Relaxed crystal structures

Rb2Te5 (C2/m), relaxed in r2SCAN:
{"group": "C2/m", "cell": {"a": 11.726, "b": 9.278, "c": 5.831, "beta": 116.64}, "sites": [["Rb", "4i", 0.3173, 0, 0.643], ["Te", "2a", 0, 0, 0], ["Te", "8j", 0.0906, 0.2375, 0.7562]]}

RbTe (P-62m), relaxed in r2SCAN:
{"group": "P-62m", "cell": {"a": 10.007, "c": 6.682}, "sites": [["Rb", "3f", 0.3185, 0, 0], ["Rb", "3g", 0.6525, 0, 0.5], ["Te", "2e", 0, 0, 0.2908], ["Te", "4h", "1/3", "2/3", 0.2103]]}

RbLaTe4 (P4/nbm), relaxed in r2SCAN:
{"group": "P4/nbm", "origin": 2, "cell": {"a": 7.049, "c": 9.255}, "sites": [["La", "2a", 0.25, 0.25, 0], ["Rb", "2b", 0.25, 0.25, 0.5], ["Te", "8m", 0.1098, 0.8902, 0.2106]]}

RbSbTe2 (R-3m), relaxed in r2SCAN:
{"group": "R-3m", "cell": {"a": 4.509, "c": 25.712}, "sites": [["Rb", "3a", 0, 0, 0], ["Sb", "3b", 0, 0, 0.5], ["Te", "6c", 0, 0, 0.2329]]}

RbScTe2 (R-3m), relaxed in r2SCAN:
{"group": "R-3m", "cell": {"a": 4.332, "c": 25.337}, "sites": [["Rb", "3a", 0, 0, 0], ["Sc", "3b", 0, 0, 0.5], ["Te", "6c", 0, 0, 0.23]]}

Rb2Te3 (Immm), relaxed in r2SCAN:
{"group": "Immm", "cell": {"a": 4.394, "b": 8.64, "c": 10.626}, "sites": [["Rb", "4i", 0, 0, 0.2907], ["Te", "2b", 0, 0.5, 0.5], ["Te", "4g", 0, 0.2492, 0]]}

Cs3RbTe6 (Pm), relaxed in r2SCAN:
{"group": "Pm", "cell": {"a": 10.939, "b": 8.666, "c": 4.748, "beta": 89.8}, "sites": [["Rb", "1a", 0.285, 0, 0.985], ["Cs", "1a", 0.7106, 0, 0.9962], ["Cs", "1b", 0.7872, 0.5, 0.3852], ["Cs", "1b", 0.2087, 0.5, 0.3794], ["Te", "1a", 0.0043, 0, 0.5058], ["Te", "1b", 0.4959, 0.5, 0.8638], ["Te", "2c", 0.0029, 0.2516, -0.1205], ["Te", "2c", 0.494, 0.7572, 0.5045]]}

Rb2Te3 (Pmmn), relaxed in r2SCAN:
{"group": "Pmmn", "origin": 1, "cell": {"a": 10.585, "b": 8.579, "c": 4.495}, "sites": [["Rb", "4f", 0.289, 0, 0.2833], ["Te", "2a", 0, 0, 0.7901], ["Te", "4e", 0, 0.2536, 0.21]]}

CsRbK2Te6 (Pm), no spin, relaxed in r2SCAN:
{"group": "Pm", "cell": {"a": 10.504, "b": 8.549, "c": 4.518, "beta": 89.95}, "sites": [["K", "1a", 0.285, 0, 0.278], ["K", "1a", 0.7139, 0, 0.2882], ["Rb", "1b", 0.7922, 0.5, 0.7201], ["Cs", "1b", 0.2105, 0.5, 0.7159], ["Te", "1a", -0.0032, 0, 0.7796], ["Te", "1b", 0.5088, 0.5, 0.2059], ["Te", "2c", -0.0049, 0.2479, 0.2193], ["Te", "2c", 0.5062, 0.7621, 0.8167]]}
